Relaxed structures: P63/mmc Ti(10-11) on Imma MgB7(001)

4 cells of Ti(10-11) on 1 of MgB7(001), with [1-210] along [100]; the film is strained by +1.6% and −1.5% in the plane and −0.1% along its normal. The learned potential PET-MAD placed the film on the substrate, for up to three pairs of terminations. DFT then relaxed up to 6 Å on each side of the interface, with the rest of the substrate held and the rest of the film rigid, and the same atoms of each slab alone.

The interface (B112Mg16Ti48), relaxed in r2SCAN+rVV10:
176
Lattice="5.9545 0 0 0 10.416 0 0 0 43.2" pbc="T T F"
Mg 4.224 2.604 7.365
B 2.976 0.795 7.968
B 2.973 4.412 7.965
B 2.128 5.84 8.135
B 3.811 5.856 8.133
B 2.132 9.782 8.132
B 3.813 9.765 8.133
Mg 0.066 7.788 8.225
B 0.018 1.772 8.596
B 0.018 3.437 8.596
B 4.506 0.82 8.899
B 1.458 0.854 8.879
B 1.456 4.353 8.882
B 4.503 4.387 8.902
B 2.967 6.96 9.206
B 2.97 8.664 9.206
B 2.972 1.749 9.492
B 2.972 3.457 9.492
B 1.463 6.008 9.718
B 4.486 6.025 9.718
B 1.463 9.613 9.714
B 4.486 9.598 9.718
B 5.952 6.729 10.29
B 5.952 8.891 10.284
B 2.047 0.68 10.621
B 3.905 0.677 10.626
B 2.049 4.525 10.623
B 3.904 4.53 10.628
Mg 0.053 2.602 10.742
B 2.976 6.04 10.767
B 2.977 9.583 10.768
Mg 1.499 7.813 11.37
Mg 4.457 7.813 11.378
B 0.001 6.072 11.959
B 0 9.551 11.956
B 0.939 0.661 12.058
B 5.013 0.662 12.056
B 0.94 4.546 12.058
B 5.014 4.545 12.056
Mg 2.977 2.604 12.283
B 2.977 6.684 12.446
B 2.977 8.94 12.446
B 1.471 6.022 13.018
B 4.483 6.022 13.018
B 1.471 9.601 13.018
B 4.483 9.601 13.018
B 0 1.733 13.181
B 0 3.475 13.181
B 0 6.941 13.578
B 0 8.683 13.578
B 1.471 0.815 13.741
B 4.483 0.815 13.741
B 1.471 4.394 13.741
B 4.484 4.394 13.741
B 2.977 1.476 14.313
B 2.977 3.732 14.313
Mg 2.977 7.812 14.476
B 0.927 5.874 14.701
B 5.027 5.874 14.701
B 0.927 9.75 14.701
B 5.027 9.75 14.701
B 0 0.861 14.806
B 0 4.347 14.806
Mg 1.489 2.604 15.402
Mg 4.466 2.604 15.402
B 2.977 0.861 15.999
B 2.977 4.347 15.999
B 2.05 5.874 16.104
B 3.904 5.874 16.104
B 2.05 9.75 16.104
B 3.904 9.75 16.104
Mg 0 7.812 16.329
B 0 1.476 16.492
B 0 3.732 16.492
B 1.506 0.815 17.064
B 4.448 0.815 17.064
B 1.506 4.394 17.064
B 4.448 4.394 17.064
B 2.977 6.941 17.228
B 2.977 8.683 17.228
B 2.977 1.733 17.624
B 2.977 3.475 17.624
B 1.506 6.022 17.787
B 4.448 6.022 17.787
B 1.506 9.601 17.787
B 4.448 9.601 17.787
B 0 6.684 18.359
B 0 8.94 18.359
Mg 0.096 2.615 18.518
B 2.052 0.677 18.753
B 3.903 0.676 18.75
B 2.048 4.532 18.754
B 3.902 4.53 18.75
B 2.978 9.56 18.83
B 2.975 6.062 18.855
Mg 1.481 7.8 19.455
Mg 4.475 7.797 19.459
B 5.947 6.023 20.037
B 0.003 9.581 20.023
B 0.934 0.682 20.201
B 5.025 0.681 20.205
B 0.937 4.517 20.197
B 5.001 4.512 20.195
Mg 3.111 2.53 20.391
B 2.972 6.675 20.532
B 2.982 8.97 20.459
B 1.473 6.019 21.118
B 4.46 6.008 21.117
B 1.486 9.602 21.076
B 4.482 9.61 21.081
B 5.944 1.698 21.379
B 5.929 3.463 21.371
B 5.944 6.926 21.597
B 0.006 8.651 21.572
B 1.505 4.428 21.909
B 4.429 4.38 21.918
B 1.52 0.729 21.961
B 4.463 0.762 21.987
B 3.037 3.515 22.511
Mg 3.014 8.146 22.459
B 3.032 1.555 22.605
B 5.071 9.59 22.747
B 0.881 5.929 22.809
B 5.032 5.936 22.806
B 0.905 9.589 22.751
B 5.873 4.379 22.912
B 5.952 0.732 22.959
Mg 1.205 2.642 23.207
Ti 2.953 5.361 23.875
Ti 4.393 0.183 24.637
Ti 1.552 0.238 24.658
Ti 1.468 7.811 24.735
Ti 4.391 7.765 24.834
Ti 3.208 2.723 24.909
Ti 5.915 5.335 24.9
Ti 5.788 2.545 25.297
Ti 2.922 9.288 26.739
Ti 5.93 9.492 26.744
Ti 1.458 4.152 26.809
Ti 2.879 6.508 26.846
Ti 4.42 4.243 26.901
Ti 1.502 1.352 27.237
Ti 4.303 1.362 27.229
Ti 5.932 6.655 27.224
Ti 5.893 2.966 29.002
Ti 1.484 8.166 28.993
Ti 4.361 8.157 28.954
Ti 2.911 2.982 29.054
Ti 2.92 0.15 29.402
Ti 5.897 0.15 29.402
Ti 1.431 5.358 29.402
Ti 4.408 5.358 29.402
Ti 1.431 1.773 31.221
Ti 4.409 1.773 31.221
Ti 2.92 6.981 31.221
Ti 5.897 6.981 31.221
Ti 2.916 4.164 31.625
Ti 5.894 4.164 31.625
Ti 1.428 9.372 31.625
Ti 4.405 9.372 31.625
Ti 2.914 0.601 33.416
Ti 5.891 0.601 33.416
Ti 1.425 5.809 33.416
Ti 4.403 5.809 33.416
Ti 1.433 2.959 33.881
Ti 4.41 2.959 33.881
Ti 2.921 8.167 33.881
Ti 5.899 8.167 33.881
Ti 2.908 4.706 35.49
Ti 5.885 4.706 35.49
Ti 1.419 9.914 35.49
Ti 4.397 9.914 35.49
Ti 2.912 1.877 35.911
Ti 5.889 1.877 35.911
Ti 1.423 7.085 35.911
Ti 4.401 7.085 35.911

The strained slab of P63/mmc Ti(10-11) alone (Ti48), relaxed in r2SCAN+rVV10:
48
Lattice="5.9545 0 0 0 10.416 0 0 0 25.6" pbc="T T F"
Ti 1.426 0.134 7.137
Ti 4.404 0.134 7.141
Ti 2.919 5.342 7.14
Ti 5.897 5.342 7.138
Ti 2.891 2.442 7.563
Ti 5.874 2.441 7.564
Ti 1.407 7.649 7.563
Ti 4.387 7.65 7.563
Ti 1.427 4.195 9.253
Ti 4.404 4.195 9.253
Ti 2.912 9.402 9.254
Ti 5.888 9.403 9.253
Ti 1.399 1.336 9.688
Ti 4.375 1.336 9.689
Ti 2.89 6.544 9.688
Ti 5.865 6.544 9.688
Ti 2.895 2.955 11.495
Ti 5.872 2.955 11.494
Ti 1.406 8.163 11.494
Ti 4.383 8.163 11.495
Ti 2.885 0.129 11.89
Ti 5.862 0.129 11.89
Ti 1.396 5.337 11.89
Ti 4.373 5.337 11.89
Ti 1.397 1.752 13.709
Ti 4.374 1.752 13.709
Ti 2.885 6.96 13.709
Ti 5.862 6.96 13.709
Ti 2.882 4.143 14.113
Ti 5.859 4.143 14.113
Ti 1.393 9.351 14.113
Ti 4.37 9.351 14.113
Ti 2.879 0.58 15.904
Ti 5.857 0.58 15.904
Ti 1.391 5.788 15.904
Ti 4.368 5.788 15.904
Ti 1.398 2.938 16.369
Ti 4.375 2.938 16.369
Ti 2.887 8.146 16.369
Ti 5.864 8.146 16.369
Ti 2.873 4.685 17.978
Ti 5.851 4.685 17.978
Ti 1.385 9.893 17.978
Ti 4.362 9.893 17.978
Ti 2.878 1.856 18.398
Ti 5.855 1.856 18.398
Ti 1.389 7.064 18.398
Ti 4.366 7.064 18.398
